Relaxed structures from a DFT study of F on O's site in amorphous In-Ga oxide (In:Ga = 1:1)

They can include metastable forms and reference structures, such as a clean host or a free molecule. Learned potentials proposed many of the starting structures, and made any amorphous part.

A periodic cell (FGa36In36O107, charge +1), relaxed in r2SCAN:
180
Lattice="13.1634 0 0 0 13.1634 0 0 0 13.1634" pbc="T T T"
In 8.709 6.759 0.123
O 11.789 3.126 0.42
O 11.797 10.681 0.354
In 0.707 10.102 0.456
Ga 8.548 12.183 0.5
Ga 2.109 0.436 0.62
O 7.558 5.11 0.655
O 2.617 9.208 0.72
O 6.702 12.583 0.749
O 10.341 5.505 0.892
O 10.374 8.119 0.865
O 10.17 0.073 1.062
O 1.463 12.01 1.107
O 3.867 0.748 1.194
O 6.12 2.689 1.181
O 1.171 1.895 1.292
O 9.32 2.791 1.396
Ga 5.486 5.421 1.493
Ga 4.393 2.436 1.735
In 2.737 7.322 1.668
Ga 5.918 8.565 1.677
In 4.864 12.014 1.682
O 3.926 4.256 1.758
O 4.802 7.13 1.905
O 7.599 7.722 1.881
O 9.083 11.104 1.898
Ga 10.816 3.806 1.954
Ga 11.121 6.746 2.151
In 11.235 11.572 2.238
Ga 9.722 1.104 2.533
In 9.071 9.198 2.474
O 5.619 10.177 2.533
O 1.784 5.713 2.596
O 0.324 10.147 2.616
In 7.601 3.348 2.68
O 7.949 1.239 2.883
O 11.803 5.097 2.911
O 12.775 12.75 2.946
O 6.525 5.192 3.036
Ga 1.237 11.812 3.011
In 0.13 1.604 3.1
O 11.178 2.243 3.122
O 3.183 11.513 3.113
Ga 2.674 4.126 3.177
O 12.635 7.457 3.245
Ga 7.99 6.319 3.432
O 9.746 7.348 3.371
O 3.846 2.328 3.502
Ga 0.252 5.669 3.573
O 2.465 8.326 3.597
O 9.102 4.742 3.688
O 0.951 3.527 3.766
O 10.682 10.085 3.817
O 5.516 12.658 3.804
Ga 0.659 8.881 3.918
O 10.205 12.96 3.918
O 7.693 9.529 4.118
Ga 3.235 9.966 4.113
Ga 6.299 10.834 4.225
O 1.714 0.265 4.263
In 3.744 0.36 4.512
O 6.558 2.794 4.611
In 7.173 0.68 4.687
O 3.526 4.573 4.751
In 10.967 8.284 4.941
O 1.589 10.368 4.96
Ga 4.825 3.283 5.061
O 7.528 7.035 5.146
In 10.83 1.419 5.182
O 4.765 9.992 5.166
In 9.584 11.382 5.192
O 12.836 1.546 5.267
O 7.555 11.837 5.253
Ga 9.906 4.904 5.388
O 0.822 5.679 5.434
O 8.914 1.771 5.696
O 12.937 8.542 5.687
Ga 8.012 8.738 5.734
In 0.349 3.485 5.844
O 11.174 3.601 5.925
O 10.953 6.392 5.856
O 4.364 1.747 6.006
Ga 1.052 0.416 6.052
In 2.94 5.983 6.089
O 4.731 6.992 6.105
O 9.644 9.405 6.282
Ga 6.754 5.949 6.44
O 5.608 4.42 6.549
O 8.387 4.882 6.474
Ga 4.986 8.715 6.504
O 13.036 12.301 6.585
In 7.384 3.086 6.749
In 0.43 10.306 6.712
O 6.954 0.944 6.819
O 2.814 12.726 6.823
O 1.522 2.089 6.948
O 10.146 12.774 6.865
In 12.755 6.574 6.952
O 6.746 9.096 6.999
Ga 8.869 0.838 7.47
F 1.7 7.29 7.578
In 3.35 1.397 7.766
O 13.074 4.428 7.787
O 2.903 5.047 7.988
O 5.547 11.532 8.049
In 11.146 3.42 8.065
O 4.133 9.205 8.055
Ga 6.282 0.018 8.239
O 9.216 2.558 8.199
O 6.553 6.405 8.235
O 12.015 10.294 8.224
In 3.368 11.181 8.188
In 11.804 12.534 8.26
O 1.53 10.238 8.457
Ga 6.681 10.157 8.536
In 5.029 5.002 8.634
O 11.788 1.533 8.679
O 12.242 7.44 8.735
O 6.755 3.455 8.835
O 7.925 0.302 9.037
O 5.075 1.161 8.955
O 9.42 7.79 9.013
In 10.175 9.743 8.98
In 1.281 3.611 9.174
O 8.307 10.57 9.178
O 10.377 4.944 9.25
Ga 2.286 6.477 9.301
O 2.515 2.017 9.56
Ga 10.793 6.698 9.583
O 0.249 12.921 9.711
O 4.08 6.709 9.805
Ga 4.43 8.494 9.768
In 0.174 9.281 9.783
In 8.634 3.706 9.9
In 7.636 7.183 9.869
O 6.267 8.876 9.886
O 10.538 11.895 9.896
O 3.292 12.24 10.02
Ga 5.753 2.459 10.099
O 4.536 3.839 10.323
Ga 12.542 1.281 10.367
O 1.303 7.655 10.401
O 1.823 5.131 10.478
In 8.529 12.277 10.565
O 0.057 2.9 10.826
Ga 1.589 12.235 10.751
O 7.806 5.381 10.903
O 11.405 9.429 10.884
O 3.63 9.608 10.893
O 6.339 11.634 10.861
Ga 3.137 1.801 11.264
Ga 4.694 12.3 11.278
O 9.999 3.271 11.419
O 0.636 10.808 11.445
O 6.986 2.825 11.501
O 10.842 6.754 11.471
O 4.881 1.056 11.556
In 11.659 11.557 11.653
O 11.698 0.518 11.808
In 3.491 4.988 11.828
O 8.085 8.014 11.796
In 7.064 9.823 11.779
O 1.965 0.493 11.936
Ga 0.938 6.776 12.044
O 8.507 0.523 12.235
Ga 6.834 4.539 12.24
In 11.205 4.775 12.173
O 8.781 10.975 12.229
Ga 11.357 8.374 12.434
O 2.739 3.119 12.473
O 0.016 5.257 12.58
Ga 3.866 9.711 12.667
In 10.254 1.709 12.783
O 5.27 5.324 12.769
In 6.638 1.256 12.938
In 0.653 3.251 12.886
O 2.549 6.521 12.888
O 13.134 8.15 12.909
O 4.096 11.559 12.873
O 5.603 9.121 13.097

A periodic cell (FGa36In36O107, charge +1), relaxed in HSE06:
180
Lattice="13.1634 0 0 0 13.1634 0 0 0 13.1634" pbc="T T T"
In 8.694 6.8 0.147
O 11.765 3.134 0.408
O 11.829 10.738 0.373
In 0.703 10.094 0.472
Ga 8.522 12.196 0.505
Ga 2.1 0.448 0.614
O 7.529 5.163 0.603
O 2.602 9.181 0.687
O 6.694 12.632 0.773
O 10.323 5.523 0.897
O 10.38 8.121 0.854
O 10.139 0.094 1.059
O 1.49 12.004 1.086
O 3.849 0.76 1.211
O 6.137 2.671 1.21
O 1.134 1.891 1.268
O 9.313 2.808 1.415
Ga 5.504 5.415 1.473
In 2.753 7.314 1.664
Ga 5.92 8.575 1.675
In 4.857 12.034 1.685
Ga 4.416 2.428 1.77
O 3.943 4.241 1.786
Ga 10.816 3.815 1.95
O 4.817 7.126 1.883
O 7.607 7.745 1.881
O 9.096 11.105 1.878
Ga 11.121 6.758 2.151
In 11.225 11.601 2.236
Ga 9.727 1.117 2.532
In 9.066 9.219 2.49
O 5.615 10.198 2.508
O 1.803 5.72 2.626
O 0.352 10.16 2.635
In 7.605 3.34 2.711
O 7.973 1.262 2.936
O 11.824 5.108 2.881
O 12.79 12.767 2.902
O 6.561 5.189 3.006
Ga 1.249 11.827 2.974
In 0.134 1.608 3.097
O 11.188 2.253 3.113
O 3.176 11.508 3.117
Ga 2.687 4.134 3.197
O 12.639 7.465 3.246
Ga 8.004 6.321 3.439
O 9.749 7.365 3.363
O 3.864 2.32 3.528
Ga 0.256 5.689 3.574
O 2.466 8.338 3.562
O 9.112 4.751 3.705
O 0.969 3.509 3.773
O 10.677 10.101 3.803
O 5.5 12.666 3.821
Ga 0.671 8.887 3.932
O 10.231 12.97 3.918
O 7.644 9.496 4.09
Ga 3.229 9.965 4.115
Ga 6.288 10.833 4.205
O 1.717 0.243 4.272
In 3.739 0.371 4.526
O 6.564 2.79 4.642
In 7.169 0.669 4.702
O 3.524 4.553 4.782
In 10.962 8.297 4.934
O 1.615 10.304 5.018
Ga 4.83 3.276 5.09
O 4.77 9.988 5.146
In 10.831 1.449 5.157
O 7.544 7.016 5.159
In 9.605 11.396 5.195
O 7.578 11.826 5.193
O 12.83 1.533 5.259
Ga 9.924 4.906 5.393
O 0.816 5.67 5.436
O 8.932 1.743 5.721
O 12.914 8.546 5.688
Ga 7.99 8.745 5.711
In 0.369 3.462 5.841
O 10.959 6.399 5.839
O 11.184 3.599 5.927
O 4.366 1.738 6.023
Ga 1.043 0.395 6.051
In 2.929 5.98 6.093
O 4.672 7.02 6.106
O 9.624 9.403 6.22
O 8.416 4.849 6.487
Ga 6.821 5.92 6.462
Ga 4.974 8.727 6.499
O 5.633 4.432 6.556
O 13.046 12.276 6.612
In 0.43 10.283 6.736
O 6.97 0.927 6.825
In 7.396 3.063 6.759
O 2.818 12.719 6.844
O 1.529 2.056 6.919
In 12.746 6.564 6.936
O 10.139 12.729 6.889
O 6.738 9.108 6.985
Ga 8.885 0.817 7.48
F 1.683 7.29 7.587
In 3.343 1.387 7.767
O 13.084 4.384 7.778
O 2.903 5.06 7.984
In 11.153 3.392 8.056
O 4.141 9.239 8.052
O 5.557 11.542 8.065
O 9.229 2.536 8.21
O 6.569 6.414 8.228
In 3.365 11.187 8.195
Ga 6.285 0.027 8.254
O 12.008 10.272 8.254
In 11.797 12.507 8.269
O 1.529 10.236 8.473
Ga 6.693 10.163 8.526
In 5.024 5.039 8.613
O 11.775 1.504 8.677
O 12.256 7.396 8.726
O 6.774 3.453 8.821
O 7.935 0.276 9.037
O 5.078 1.178 8.953
O 9.442 7.797 9.034
In 10.188 9.749 9.073
In 1.28 3.625 9.191
O 10.378 4.925 9.215
O 8.313 10.558 9.194
Ga 2.284 6.494 9.3
O 2.526 2.042 9.547
Ga 10.802 6.672 9.562
O 0.225 12.9 9.736
O 4.074 6.741 9.767
Ga 4.438 8.517 9.756
In 0.185 9.282 9.799
In 8.642 3.715 9.88
In 7.649 7.198 9.858
O 6.276 8.877 9.87
O 10.541 11.879 9.934
O 3.286 12.234 10.026
Ga 5.746 2.494 10.077
O 4.549 3.884 10.296
Ga 12.524 1.271 10.362
O 1.288 7.653 10.413
O 1.828 5.144 10.468
In 8.522 12.272 10.578
O 0.062 2.878 10.812
O 7.777 5.38 10.842
Ga 1.585 12.224 10.753
O 11.423 9.426 10.911
O 3.65 9.611 10.9
O 6.33 11.631 10.87
Ga 3.124 1.785 11.254
Ga 4.69 12.298 11.284
O 9.97 3.296 11.431
O 10.848 6.736 11.449
O 6.954 2.84 11.496
O 0.637 10.802 11.453
O 4.864 1.053 11.557
In 11.691 11.575 11.671
O 11.669 0.533 11.805
In 3.471 4.969 11.825
O 8.075 8.012 11.79
In 7.049 9.817 11.768
O 1.963 0.482 11.931
Ga 0.932 6.767 12.053
O 8.489 0.535 12.23
Ga 6.82 4.572 12.195
In 11.177 4.784 12.197
O 8.73 10.985 12.239
O 2.704 3.114 12.439
Ga 11.361 8.33 12.421
O 13.162 5.24 12.546
Ga 3.87 9.716 12.672
In 10.228 1.721 12.777
O 5.24 5.286 12.761
In 6.623 1.276 12.922
In 0.626 3.243 12.865
O 2.528 6.481 12.907
O 13.127 8.14 12.921
O 4.113 11.557 12.883
O 5.605 9.122 13.094

A periodic cell (FGa36In36O107, charge -1), relaxed in r2SCAN:
180
Lattice="13.1634 0 0 0 13.1634 0 0 0 13.1634" pbc="T T T"
In 8.777 6.684 0.143
O 11.684 10.554 0.136
In 0.683 10.117 0.346
O 11.852 3.117 0.365
Ga 8.586 12.168 0.467
Ga 2.115 0.37 0.563
O 7.778 4.937 0.61
O 2.573 9.235 0.725
O 6.758 12.605 0.785
O 10.454 5.483 0.895
O 10.355 8.104 0.89
O 10.188 0.051 1.034
O 6.102 2.681 1.1
O 1.527 11.947 1.132
O 3.864 0.75 1.155
O 1.178 1.837 1.212
O 9.419 2.766 1.356
Ga 5.311 5.458 1.565
Ga 4.384 2.428 1.715
In 2.649 7.415 1.726
Ga 5.916 8.554 1.703
In 4.877 12.056 1.719
O 3.85 4.241 1.777
O 9.174 11.058 1.841
Ga 10.93 3.776 1.905
O 7.578 7.654 1.905
O 4.72 7.178 2.016
In 11.307 11.464 2.144
Ga 11.106 6.741 2.176
O 5.87 10.274 2.346
O 0.017 10.143 2.363
Ga 9.777 1.089 2.509
In 7.661 3.41 2.509
In 9.077 9.165 2.465
O 1.73 5.772 2.616
O 12.757 12.777 2.842
O 8.002 1.334 2.875
O 6.507 5.191 2.95
O 11.778 5.072 2.986
Ga 1.191 11.806 3.033
In 0.202 1.594 3.083
O 11.242 2.237 3.095
Ga 2.642 4.23 3.216
O 12.573 7.478 3.194
O 3.213 11.557 3.237
Ga 7.965 6.332 3.448
O 9.741 7.336 3.401
O 3.97 2.292 3.503
Ga 0.201 5.762 3.617
O 2.284 8.5 3.564
O 1.044 3.454 3.744
O 9.043 4.761 3.717
Ga 0.473 9 3.769
O 5.553 12.698 3.785
O 10.675 10.071 3.861
O 10.213 12.988 3.91
O 7.742 9.491 4.088
Ga 6.336 10.806 4.136
O 1.717 0.372 4.229
Ga 3.076 10.056 4.386
In 3.757 0.334 4.548
In 7.211 0.694 4.642
O 1.132 10.658 4.577
O 6.624 2.863 4.653
O 3.619 4.655 4.731
O 4.932 9.78 4.848
Ga 4.855 3.283 4.951
In 10.916 8.311 5.032
In 10.863 1.442 5.154
O 7.578 7.005 5.202
In 9.603 11.397 5.162
O 7.585 11.832 5.158
O 12.861 1.571 5.289
Ga 10.007 4.915 5.323
O 0.664 5.596 5.393
O 12.945 8.567 5.643
O 8.954 1.773 5.713
Ga 7.888 8.785 5.748
In 0.397 3.526 5.829
O 11.208 3.598 5.897
O 10.947 6.422 5.897
Ga 1.087 0.465 6.038
O 4.411 1.837 6.012
In 3.827 6.224 6.063
O 9.548 9.419 6.347
O 2.879 9.811 6.279
Ga 4.585 8.749 6.424
O 5.68 4.778 6.48
O 8.603 4.792 6.585
Ga 7.169 5.945 6.647
O 0.007 12.293 6.617
In 7.403 3.065 6.691
In 0.644 10.276 6.654
O 2.872 12.81 6.71
O 6.984 0.916 6.777
O 10.164 12.755 6.835
In 12.845 6.6 6.923
O 6.542 8.983 6.922
O 1.541 2.145 7
Ga 8.899 0.823 7.468
In 3.399 1.417 7.747
F 1.605 7.351 7.715
O 13.076 4.42 7.813
O 3.182 5.277 7.879
In 11.14 3.438 8.037
In 3.37 11.089 8.02
O 5.532 11.527 7.956
O 12.003 10.238 8.082
O 9.237 2.527 8.236
In 11.843 12.468 8.183
Ga 6.302 13.132 8.183
O 6.674 6.461 8.33
O 4.416 9.206 8.291
Ga 6.48 9.994 8.489
O 11.822 1.529 8.621
O 1.461 10.412 8.622
O 6.758 3.464 8.744
In 5.146 5.052 8.711
O 12.235 7.412 8.714
In 10.089 9.745 8.725
O 5.131 1.153 8.913
O 7.924 0.281 9.012
O 9.419 7.769 8.997
O 8.177 10.5 9.035
In 1.224 3.502 9.152
Ga 2.353 6.443 9.239
O 10.395 4.943 9.287
O 2.59 2.021 9.554
Ga 10.803 6.717 9.609
In 0.131 9.168 9.689
O 0.175 12.857 9.731
O 10.476 11.835 9.756
In 8.645 3.71 9.9
O 3.329 12.205 9.904
O 4.115 6.665 10.012
In 7.707 7.219 10.004
Ga 4.454 8.452 9.978
O 6.3 8.827 10.049
Ga 5.785 2.436 10.059
Ga 12.491 1.242 10.331
O 1.913 5.035 10.343
O 4.659 3.865 10.374
O 1.346 7.607 10.398
In 8.478 12.168 10.489
Ga 1.616 12.111 10.587
O 0.075 2.817 10.825
O 11.403 9.382 10.777
O 7.743 5.345 10.906
O 6.321 11.602 10.874
O 3.599 9.632 10.982
Ga 4.661 12.255 11.227
Ga 3.149 1.755 11.268
O 10.025 3.266 11.408
O 0.642 10.779 11.419
O 4.897 1.019 11.515
O 7.027 2.788 11.453
O 10.81 6.773 11.5
In 11.677 11.512 11.46
O 11.625 0.462 11.739
In 3.531 5.036 11.786
O 2.017 0.384 11.87
O 8.124 8.013 11.917
In 7.031 9.805 11.857
In 11.244 4.781 12.129
Ga 0.958 6.807 12.05
O 8.517 0.473 12.176
O 8.755 10.939 12.199
Ga 6.841 4.475 12.29
O 2.791 3.124 12.436
O 0.072 5.23 12.464
Ga 11.341 8.519 12.463
In 10.248 1.682 12.745
Ga 3.868 9.735 12.741
In 0.708 3.238 12.849
In 6.638 1.202 12.877
O 5.309 5.319 12.862
O 2.553 6.505 12.932
O 13.116 8.135 12.9
O 4.157 11.569 12.893
O 5.557 8.998 13.097

A periodic cell (FGa36In36O107, charge -1), relaxed in HSE06:
180
Lattice="13.1634 0 0 0 13.1634 0 0 0 13.1634" pbc="T T T"
O 11.712 10.604 0.149
In 8.758 6.706 0.176
O 11.845 3.123 0.345
In 0.674 10.114 0.347
Ga 8.573 12.174 0.469
Ga 2.11 0.371 0.575
O 7.779 4.946 0.573
O 2.557 9.21 0.693
O 6.761 12.643 0.813
O 10.444 5.499 0.889
O 10.359 8.106 0.87
O 10.159 0.071 1.032
O 6.116 2.66 1.112
O 1.537 11.94 1.134
O 3.854 0.755 1.171
O 1.152 1.83 1.2
O 9.43 2.779 1.351
Ga 5.306 5.449 1.563
In 2.658 7.414 1.721
Ga 5.92 8.562 1.707
In 4.881 12.072 1.725
Ga 4.413 2.412 1.751
O 3.867 4.219 1.813
O 9.199 11.054 1.821
Ga 10.946 3.779 1.889
O 7.586 7.67 1.914
O 4.727 7.176 2
In 11.316 11.476 2.128
Ga 11.11 6.752 2.169
O 5.856 10.284 2.342
O 0.021 10.148 2.365
Ga 9.78 1.101 2.509
In 7.684 3.434 2.474
In 9.085 9.184 2.479
O 1.754 5.784 2.648
O 12.765 12.779 2.828
O 8.031 1.4 2.93
O 11.801 5.08 2.942
O 6.535 5.194 2.922
Ga 1.189 11.796 3.029
In 0.216 1.586 3.089
O 11.258 2.247 3.077
Ga 2.653 4.24 3.241
O 12.587 7.479 3.175
O 3.211 11.567 3.248
O 9.754 7.36 3.391
O 3.996 2.262 3.527
Ga 7.973 6.346 3.459
O 2.287 8.517 3.541
Ga 0.202 5.772 3.611
O 9.051 4.785 3.724
O 1.071 3.433 3.755
Ga 0.477 9.001 3.761
O 5.547 12.708 3.795
O 10.667 10.092 3.867
O 10.225 13.018 3.917
O 7.721 9.482 4.072
Ga 6.332 10.815 4.126
O 1.712 0.365 4.246
Ga 3.078 10.059 4.384
In 3.746 0.319 4.56
O 1.131 10.652 4.577
In 7.204 0.706 4.651
O 6.618 2.86 4.714
O 3.636 4.639 4.754
O 4.932 9.795 4.842
Ga 4.845 3.245 4.979
In 10.907 8.336 5.037
In 10.856 1.497 5.121
O 7.605 11.843 5.104
O 7.593 7.009 5.211
In 9.617 11.426 5.164
O 12.847 1.573 5.288
Ga 10.001 4.934 5.335
O 0.617 5.569 5.389
O 12.933 8.574 5.629
O 8.971 1.752 5.747
Ga 7.88 8.799 5.738
In 0.41 3.508 5.833
O 11.198 3.612 5.901
O 10.941 6.444 5.885
Ga 1.072 0.455 6.043
O 4.388 1.803 6.029
In 3.894 6.219 6.063
O 9.537 9.425 6.327
O 2.887 9.816 6.271
Ga 4.588 8.764 6.417
O 5.683 4.807 6.497
O 8.6 4.788 6.585
In 0.642 10.273 6.641
O 0.002 12.281 6.633
In 7.426 3.053 6.707
Ga 7.178 5.946 6.652
O 2.859 12.79 6.736
O 6.998 0.901 6.786
In 12.834 6.598 6.904
O 6.542 9.011 6.913
O 10.14 12.701 6.872
O 1.539 2.117 6.986
Ga 8.906 0.801 7.482
F 1.588 7.327 7.707
In 3.38 1.392 7.759
O 13.08 4.373 7.814
O 3.227 5.319 7.877
In 11.139 3.412 8.028
In 3.356 11.077 8.028
O 5.524 11.536 7.984
O 11.986 10.225 8.089
O 9.236 2.515 8.249
In 11.832 12.443 8.189
Ga 6.298 13.14 8.194
O 6.693 6.476 8.331
O 4.417 9.214 8.288
Ga 6.482 10.005 8.486
O 11.796 1.504 8.621
O 1.45 10.364 8.592
O 6.766 3.473 8.733
In 5.165 5.082 8.718
O 12.238 7.388 8.695
In 10.083 9.751 8.739
O 5.129 1.169 8.912
O 7.923 0.264 9.021
O 9.433 7.779 9.019
O 8.179 10.496 9.044
In 1.21 3.501 9.183
Ga 2.367 6.451 9.23
O 10.39 4.93 9.252
O 2.596 2.039 9.552
Ga 10.808 6.696 9.584
In 0.126 9.154 9.678
O 0.16 12.843 9.742
O 10.476 11.815 9.782
In 8.652 3.717 9.89
O 3.308 12.193 9.914
Ga 5.784 2.461 10.04
O 4.115 6.685 10.021
In 7.719 7.224 10.003
Ga 4.466 8.463 9.972
O 6.312 8.826 10.038
Ga 12.465 1.226 10.326
O 1.927 5.04 10.323
O 4.675 3.894 10.366
O 1.336 7.6 10.394
In 8.473 12.159 10.497
Ga 1.605 12.127 10.615
O 0.073 2.786 10.821
O 11.424 9.374 10.79
O 7.717 5.338 10.863
O 6.312 11.594 10.888
O 3.637 9.643 10.99
Ga 4.65 12.24 11.23
Ga 3.146 1.749 11.267
O 7.006 2.79 11.447
O 10.011 3.283 11.413
O 0.644 10.78 11.423
O 4.883 1.006 11.516
O 10.827 6.754 11.471
In 11.69 11.507 11.467
O 11.594 0.46 11.731
In 3.524 5.032 11.779
In 7.022 9.793 11.847
O 2.018 0.386 11.881
O 8.105 7.994 11.922
Ga 0.956 6.797 12.045
In 11.23 4.785 12.145
O 8.501 0.477 12.172
O 8.714 10.943 12.207
Ga 6.833 4.488 12.261
O 2.765 3.131 12.408
O 0.066 5.212 12.426
Ga 11.347 8.459 12.433
In 10.229 1.686 12.732
In 0.695 3.227 12.835
Ga 3.873 9.741 12.751
In 6.624 1.204 12.858
O 5.294 5.29 12.867
O 2.536 6.474 12.942
O 13.114 8.123 12.899
O 4.167 11.569 12.909
O 5.563 9.008 13.105

A periodic cell (Ga36In36O108), relaxed in r2SCAN:
180
Lattice="13.1634 0 0 0 13.1634 0 0 0 13.1634" pbc="T T T"
O 5.606 9.009 0.018
In 8.705 6.694 0.221
O 11.732 10.682 0.305
O 11.833 3.117 0.429
In 0.666 10.064 0.435
Ga 2.132 0.333 0.648
O 7.393 5.115 0.626
Ga 8.495 12.2 0.584
O 6.683 12.651 0.807
O 10.349 5.491 0.912
O 10.342 8.109 0.924
O 2.567 9.099 0.898
O 10.106 0.077 1.068
O 6.131 2.649 1.163
O 1.523 11.905 1.163
O 3.834 0.745 1.329
O 1.217 1.838 1.261
O 9.336 2.811 1.437
Ga 5.51 5.398 1.398
In 2.773 7.164 1.55
Ga 4.41 2.454 1.746
O 3.947 4.283 1.718
Ga 5.945 8.551 1.781
In 4.867 12.034 1.829
Ga 10.884 3.742 1.948
O 4.811 7.097 1.924
O 9.131 11.087 1.946
O 7.609 7.669 1.997
Ga 11.096 6.751 2.191
In 11.293 11.514 2.239
O 5.952 10.272 2.44
O 1.785 5.67 2.519
In 9.101 9.178 2.534
O 0.17 10.046 2.483
Ga 9.755 1.08 2.572
In 7.595 3.35 2.66
O 7.995 1.265 2.948
O 11.725 5.043 2.99
O 6.506 5.189 3.039
O 12.842 12.694 2.96
In 0.236 1.532 3.115
O 11.249 2.178 3.111
O 12.655 7.396 3.136
Ga 1.266 11.663 3.069
Ga 2.754 4.152 3.221
O 3.216 11.311 3.199
Ga 0.223 5.641 3.465
Ga 7.96 6.327 3.517
O 9.779 7.338 3.452
O 3.921 2.512 3.551
O 1.029 3.478 3.7
O 9.049 4.753 3.732
Ga 0.535 8.874 3.865
O 10.713 10.058 3.91
O 5.46 12.734 3.894
O 10.255 12.933 3.928
O 2.37 8.189 4.008
O 7.837 9.49 4.232
Ga 6.38 10.739 4.229
O 1.822 0.347 4.277
Ga 3.156 10.002 4.527
In 3.814 0.596 4.648
O 6.587 2.846 4.613
In 7.167 0.663 4.694
O 1.231 10.549 4.685
O 3.54 4.848 4.773
O 5.018 9.659 4.92
Ga 4.918 3.599 5.074
In 10.9 8.305 5.098
In 10.911 1.366 5.188
In 9.597 11.364 5.196
O 7.581 11.837 5.204
O 12.921 1.522 5.299
Ga 10.096 4.894 5.26
O 0.748 5.659 5.251
O 7.673 7.015 5.295
In 2.711 6.665 5.521
O 12.938 8.537 5.675
O 8.992 1.735 5.76
In 0.417 3.526 5.763
O 11.277 3.551 5.794
O 11.006 6.389 5.896
Ga 7.905 8.788 5.91
Ga 1.159 0.466 6.085
O 4.412 2.095 6.073
O 3.011 9.819 6.414
O 5.851 4.643 6.499
O 9.588 9.442 6.451
In 7.453 3.047 6.616
O 8.763 4.711 6.592
O 4.432 7.081 6.613
Ga 7.338 5.869 6.674
Ga 4.756 8.903 6.663
In 0.647 10.24 6.715
O 0.111 12.293 6.726
O 6.962 0.964 6.805
O 2.942 12.939 6.788
In 12.861 6.563 6.935
O 10.256 12.768 6.851
O 1.584 2.234 6.995
O 6.624 9.161 7.112
Ga 8.94 0.795 7.505
O 1.727 6.886 7.452
O 13.074 4.442 7.681
In 3.444 1.571 7.801
In 11.19 3.446 7.935
O 5.515 11.67 8.013
O 11.991 10.256 8.146
In 3.345 11.215 8.091
In 4.922 5.689 8.209
In 11.892 12.459 8.249
Ga 6.273 0.099 8.259
O 6.835 6.494 8.298
O 9.544 2.313 8.405
O 4.508 9.444 8.502
O 1.478 10.329 8.647
O 12.272 1.733 8.654
O 7.151 3.481 8.661
O 12.286 7.452 8.722
In 10.062 9.764 8.796
Ga 6.405 10.145 8.752
O 7.95 0.187 8.986
O 5.153 1.332 9.012
O 9.487 7.751 9.014
In 0.97 3.252 9.103
Ga 1.949 6.626 9.227
O 10.531 4.914 9.288
O 8.153 10.394 9.331
O 2.501 1.928 9.592
Ga 10.879 6.701 9.602
Ga 5.828 2.872 9.737
O 4.589 4.215 9.682
O 3.809 6.797 9.69
In 0.038 9.279 9.773
O 10.466 11.857 9.794
In 8.812 3.727 9.875
O 0.085 12.783 9.896
O 1.855 4.955 9.952
In 7.768 7.244 10.027
O 3.266 12.146 10.039
Ga 4.362 8.498 10.074
O 6.227 8.681 10.206
Ga 12.468 1.231 10.454
O 1.134 7.651 10.503
In 8.475 12.209 10.573
Ga 1.567 12.083 10.741
O 6.228 11.449 10.827
O 11.321 9.425 10.892
O 0.026 2.811 10.979
O 7.932 5.385 10.956
O 3.452 9.518 11.182
Ga 3.126 1.626 11.275
O 6.711 2.893 11.386
In 3.457 4.999 11.424
Ga 4.616 12.136 11.355
O 9.947 3.316 11.532
O 10.929 6.738 11.486
O 0.592 10.715 11.5
In 11.598 11.525 11.588
O 4.759 0.823 11.677
O 11.477 0.479 11.771
O 8.272 8.051 11.943
In 7.08 9.769 11.897
O 1.912 0.372 11.967
Ga 6.764 4.587 12.135
Ga 0.872 6.828 12.148
O 8.411 0.562 12.176
In 11.263 4.76 12.191
O 2.814 3.143 12.277
O 8.726 11.018 12.298
O 0.098 5.204 12.523
Ga 11.28 8.403 12.463
O 5.159 5.32 12.592
O 2.569 6.458 12.727
In 6.516 1.244 12.81
In 10.152 1.71 12.814
In 0.75 3.226 12.919
Ga 3.866 9.658 12.91
O 13.045 8.119 13.021
O 4.114 11.487 13.033
